Relaxed surfaces of CdMg3Te4 (Pmn21)

Miller indices refer to the conventional cell with roughly a = 9.0 Å, b = 7.8 Å, c = 7.4 Å. A slab's termination, or an adsorbate's site, needn't be the most stable one. Unless it was free, the lattice is the bulk crystal's, which may come from another functional.

A (010) slab (4 Cd, 12 Mg and 16 Te atoms), relaxed in r2SCAN+rVV10:
32
Lattice="7.3717 0 0 0 9.0114 0 0 0 27.3922" pbc="T T F"
Te 0.754 0 6.719
Te 0.807 4.506 6.732
Cd 3.241 0 7.742
Mg 3.286 4.506 7.687
Mg 0.133 2.261 8.183
Mg 0.133 6.751 8.183
Te 4.679 2.275 8.467
Te 4.679 6.737 8.467
Te 1 2.231 10.882
Te 1 6.78 10.882
Mg 3.773 2.254 11.118
Mg 3.773 6.757 11.118
Mg 0.111 0 12.272
Cd 0.098 4.506 12.282
Te 4.704 0 12.428
Te 4.648 4.506 12.469
Te 0.962 0 14.923
Te 1.018 4.506 14.964
Cd 3.784 0 15.11
Mg 3.797 4.506 15.12
Mg 0.087 2.251 16.275
Mg 0.087 6.76 16.275
Te 4.686 2.275 16.51
Te 4.686 6.737 16.51
Te 0.993 2.231 18.925
Te 0.993 6.78 18.925
Mg 3.819 2.245 19.209
Mg 3.819 6.766 19.209
Mg 6.972 0 19.705
Cd 6.927 4.506 19.65
Te 4.493 0 20.66
Te 4.44 4.506 20.673

A (010) slab (4 Cd, 12 Mg and 16 Te atoms), relaxed in r2SCAN+rVV10:
32
Lattice="7.3717 0 0 0 9.0114 0 0 0 27.3988" pbc="T T F"
Te 0.81 2.224 6.7
Te 0.81 6.787 6.7
Mg 3.282 2.255 7.693
Mg 3.282 6.756 7.693
Mg 0.127 0 8.188
Cd 0.174 4.506 8.186
Te 4.668 0 8.411
Te 4.642 4.506 8.457
Te 0.929 0 10.902
Te 0.993 4.506 10.942
Cd 3.746 0 11.113
Mg 3.768 4.506 11.112
Mg 0.101 2.255 12.293
Mg 0.101 6.756 12.293
Te 4.696 2.276 12.47
Te 4.696 6.736 12.47
Te 1.011 2.23 14.929
Te 1.011 6.782 14.929
Mg 3.787 2.25 15.106
Mg 3.787 6.761 15.106
Mg 0.082 0 16.287
Cd 0.06 4.506 16.286
Te 4.679 0 16.457
Te 4.615 4.506 16.497
Te 0.956 0 18.942
Te 0.982 4.506 18.987
Cd 3.86 0 19.213
Mg 3.813 4.506 19.211
Mg 6.968 2.25 19.706
Mg 6.968 6.761 19.706
Te 4.496 2.281 20.699
Te 4.496 6.73 20.699

A (120) slab (6 Cd, 18 Mg and 24 Te atoms), relaxed in r2SCAN+rVV10:
48
Lattice="7.3717 0 0 0 19.6377 0 0 0 24.5166" pbc="T T F"
Te 0.876 1.396 6.853
Te 4.589 4.352 7.234
Mg 3.39 1.957 7.642
Te 0.911 9.143 7.749
Mg 7.114 3.622 7.87
Te 4.554 12.153 8.157
Te 0.858 16.862 8.534
Mg 3.428 9.725 8.564
Cd 7.106 11.385 8.805
Mg 0.185 19.495 9.052
Te 4.717 0.058 9.166
Cd 3.34 17.289 9.529
Mg 3.83 5.197 9.743
Te 1.021 5.149 9.779
Mg 0.141 7.788 10.029
Te 4.706 7.83 10.108
Mg 3.819 12.933 10.699
Te 1.011 12.917 10.778
Mg 0.109 15.58 10.833
Te 4.705 15.534 11.193
Te 1.015 0.905 11.562
Mg 3.812 1.048 11.62
Cd 0.111 3.569 11.931
Te 4.644 3.678 11.968
Te 0.958 8.727 12.548
Cd 3.797 8.837 12.586
Mg 0.126 11.358 12.896
Te 4.701 11.501 12.955
Te 1.019 16.51 13.324
Mg 3.794 16.463 13.684
Te 4.697 19.126 13.739
Mg 0.133 19.11 13.818
Te 1.02 4.575 14.409
Mg 3.827 4.618 14.488
Te 4.707 7.256 14.737
Mg 0.144 7.209 14.773
Cd 7.026 14.755 14.987
Te 1.031 12.347 15.351
Mg 3.871 12.549 15.465
Cd 3.42 1.02 15.712
Mg 7.113 2.681 15.953
Te 4.544 15.182 15.983
Te 0.868 0.252 16.36
Mg 3.428 8.784 16.647
Te 4.597 3.263 16.768
Mg 7.076 10.448 16.875
Te 0.903 8.053 17.282
Te 4.562 11.009 17.663

A (110) slab (4 Cd, 12 Mg and 16 Te atoms), relaxed in r2SCAN+rVV10:
32
Lattice="7.3717 0 0 0 11.9173 0 0 0 25.1888" pbc="T T F"
Te 4.518 2.67 6.823
Te 0.891 11.63 7.435
Cd 7.039 2.148 7.736
Mg 3.415 0.508 8.015
Te 4.567 6.956 8.264
Mg 3.856 4.373 8.906
Te 1.025 4.193 9.131
Mg 7.068 6.589 9.12
Mg 0.119 11.042 10.017
Te 4.688 11.045 10.03
Mg 3.815 8.409 10.468
Te 1.017 8.466 10.604
Te 4.704 3.49 11.466
Mg 0.12 3.385 11.662
Cd 3.78 0.869 12.049
Te 0.949 0.783 12.123
Cd 0.094 7.642 13.14
Te 4.635 7.728 13.066
Mg 3.806 5.126 13.527
Te 1.018 5.021 13.723
Te 4.703 0.045 14.585
Mg 0.129 0.101 14.721
Te 1.002 9.383 15.158
Mg 3.804 9.386 15.172
Mg 3.383 1.922 16.069
Te 4.711 4.317 16.057
Mg 0.17 4.138 16.283
Te 0.882 1.554 16.924
Mg 7.101 8.002 17.173
Cd 3.353 6.362 17.453
Te 4.577 8.798 17.754
Te 0.832 5.84 18.366

A (100) slab (4 Cd, 12 Mg and 16 Te atoms), relaxed in r2SCAN+rVV10 with the first 16 atoms held:
32
Lattice="7.3717 0 0 0 7.7986 0 0 0 30.1771" pbc="T T F"
Mg 0.002 2.606 11.723
Te 4.62 2.61 11.75
Te 0.934 5.188 11.696
Mg 3.688 5.193 11.723
Te 0.933 1.338 13.976
Mg 3.686 1.301 13.976
Te 4.559 6.5 13.976
Cd 7.357 6.506 13.976
Mg 0.002 2.606 16.228
Te 4.62 2.61 16.201
Mg 3.688 5.193 16.229
Te 0.934 5.188 16.256
Te 0.873 1.298 18.481
Cd 3.671 1.292 18.481
Mg 0 6.497 18.481
Te 4.619 6.46 18.481
Te 4.515 2.418 6.864
Te 0.833 5.369 6.914
Mg 7.051 3.022 7.611
Mg 3.373 4.76 7.62
Cd 3.749 1.351 9.335
Mg 0.064 6.458 9.331
Te 0.886 1.328 9.42
Te 4.624 6.436 9.419
Te 4.621 2.575 20.816
Te 0.937 5.221 20.759
Mg 0.059 2.572 20.865
Mg 3.741 5.23 20.859
Cd 7.024 6.961 22.546
Mg 3.351 0.878 22.577
Te 0.823 1.523 23.302
Te 4.466 6.313 23.291

A (120) slab (6 Cd, 18 Mg and 24 Te atoms), relaxed in r2SCAN+rVV10:
48
Lattice="7.3717 0 0 0 19.6377 0 0 0 24.5328" pbc="T T F"
Te 0.832 16.902 6.849
Te 4.585 0.269 7.21
Te 0.912 5.076 7.733
Cd 3.365 17.493 7.679
Mg 7.106 19.155 7.866
Te 4.599 8.032 8.12
Mg 3.43 5.629 8.565
Te 0.896 12.72 8.566
Mg 7.124 7.293 8.779
Mg 0.182 15.345 9.054
Te 4.713 15.507 9.168
Mg 3.374 13.127 9.484
Mg 3.818 1.094 9.729
Te 1.015 1.015 9.797
Cd 0.143 3.712 10.054
Te 4.654 3.734 10.148
Cd 3.827 8.757 10.715
Te 0.96 8.752 10.775
Mg 0.104 11.44 10.85
Te 4.691 11.426 11.18
Te 1.015 16.475 11.528
Mg 3.815 16.561 11.599
Mg 0.129 19.097 11.914
Te 4.705 19.18 11.906
Te 1.019 4.593 12.627
Mg 3.815 4.676 12.619
Mg 0.13 7.212 12.934
Te 4.701 7.298 13.004
Te 1.005 12.347 13.352
Mg 3.79 12.333 13.683
Cd 0.141 15.016 13.818
Te 4.645 15.021 13.757
Te 0.968 0.401 14.385
Cd 3.829 0.423 14.479
Te 4.7 3.12 14.735
Mg 0.132 3.042 14.803
Mg 7.06 10.646 15.049
Te 1.027 8.266 15.365
Mg 3.868 8.428 15.479
Mg 3.438 16.48 15.754
Te 4.582 11.053 15.967
Mg 7.116 18.144 15.968
Te 0.913 15.74 16.413
Mg 3.42 4.618 16.667
Te 4.597 18.697 16.8
Cd 7.051 6.28 16.854
Te 0.9 3.867 17.323
Te 4.518 6.87 17.684

A (110) slab (4 Cd, 12 Mg and 16 Te atoms), relaxed in r2SCAN+rVV10:
32
Lattice="7.3717 0 0 0 11.9173 0 0 0 25.2495" pbc="T T F"
Te 4.569 11.151 6.805
Te 0.889 8.267 7.421
Mg 7.065 10.679 7.72
Mg 3.419 9.032 8.025
Te 4.56 3.568 8.265
Cd 3.891 0.94 8.936
Te 0.984 0.756 9.142
Mg 7.058 3.173 9.139
Cd 0.111 7.677 10.04
Te 4.627 7.665 10.088
Mg 3.799 5.009 10.478
Te 1.003 5.042 10.638
Te 4.696 0.023 11.546
Mg 0.116 11.887 11.697
Mg 3.788 9.36 12.108
Te 1.002 9.31 12.2
Te 4.688 4.303 13.049
Mg 0.102 4.253 13.141
Mg 3.802 1.727 13.552
Te 1.01 1.673 13.704
Te 4.689 8.572 14.612
Mg 0.113 8.605 14.771
Te 0.941 5.948 15.161
Cd 3.797 5.936 15.21
Te 4.67 0.941 16.108
Mg 3.372 10.44 16.11
Cd 0.206 0.756 16.314
Te 0.874 10.045 16.985
Mg 7.105 4.582 17.224
Mg 3.379 2.934 17.529
Te 4.575 5.347 17.828
Te 0.883 2.463 18.445

A (100) slab (4 Cd, 12 Mg and 16 Te atoms), relaxed in r2SCAN+rVV10:
32
Lattice="7.3717 0 0 0 7.7986 0 0 0 32.4027" pbc="T T F"
Te 0.668 5.29 6.656
Mg 3.056 5.559 7.496
Te 0.872 1.511 8.981
Mg 0.188 6.61 8.975
Te 4.747 6.434 9.39
Cd 3.321 0.978 9.962
Mg 0.17 2.583 11.406
Te 0.961 5.271 11.402
Te 4.745 2.58 11.717
Mg 3.706 5.15 11.675
Te 1.021 1.397 13.808
Cd 0.113 6.522 13.774
Te 4.654 6.462 13.933
Mg 3.79 1.295 14.004
Mg 0.119 2.609 16.143
Te 1.03 5.229 16.125
Te 4.715 2.569 16.278
Mg 3.805 5.189 16.259
Mg 0.104 6.503 18.399
Te 0.968 1.337 18.47
Cd 3.799 1.277 18.629
Te 4.707 6.401 18.595
Mg 0.02 2.648 20.727
Te 1.059 5.218 20.685
Te 4.647 2.528 21.001
Mg 3.856 5.215 20.997
Cd 7.007 6.82 22.441
Te 1.061 1.365 23.013
Mg 3.874 1.189 23.428
Te 4.558 6.288 23.422
Mg 6.742 2.24 24.906
Te 4.354 2.509 25.746

A (010) slab (6 Cd, 18 Mg and 24 Te atoms), relaxed in r2SCAN+rVV10 with the first 16 atoms held:
48
Lattice="7.3717 0 0 0 9.0114 0 0 0 35.1907" pbc="T T F"
Te 0.873 0 14.994
Cd 3.671 0 14.989
Te 0.933 4.506 15.034
Mg 3.686 4.506 14.997
Mg 0.002 2.253 16.302
Te 4.62 2.28 16.306
Te 4.62 6.731 16.306
Mg 0.002 6.759 16.302
Te 0.934 2.226 18.885
Mg 3.688 2.253 18.889
Te 0.934 6.786 18.885
Mg 3.688 6.759 18.889
Mg 0 0 20.193
Te 4.619 0 20.156
Te 4.559 4.506 20.196
Cd 7.357 4.506 20.202
Te 0.643 0 6.738
Te 0.695 4.506 6.746
Mg 3.194 4.506 7.636
Cd 3.152 0 7.698
Mg 0.047 2.262 8.21
Mg 0.047 6.749 8.21
Te 4.588 2.276 8.404
Te 4.588 6.735 8.404
Te 0.917 2.231 10.911
Te 0.917 6.781 10.911
Mg 3.693 2.254 11.051
Mg 3.693 6.758 11.051
Mg 0.051 0 12.323
Te 4.638 0 12.341
Cd 0.042 4.506 12.338
Te 4.581 4.506 12.379
Te 0.895 0 22.812
Te 0.952 4.506 22.849
Cd 3.728 0 22.852
Mg 3.737 4.506 22.868
Mg 0.007 2.252 24.14
Mg 0.007 6.759 24.14
Te 4.603 2.275 24.28
Te 4.603 6.737 24.28
Te 0.902 2.229 26.787
Te 0.902 6.782 26.787
Mg 3.732 2.243 26.981
Mg 3.732 6.768 26.981
Cd 6.838 4.506 27.493
Mg 6.88 0 27.554
Te 4.381 0 28.445
Te 4.329 4.506 28.452
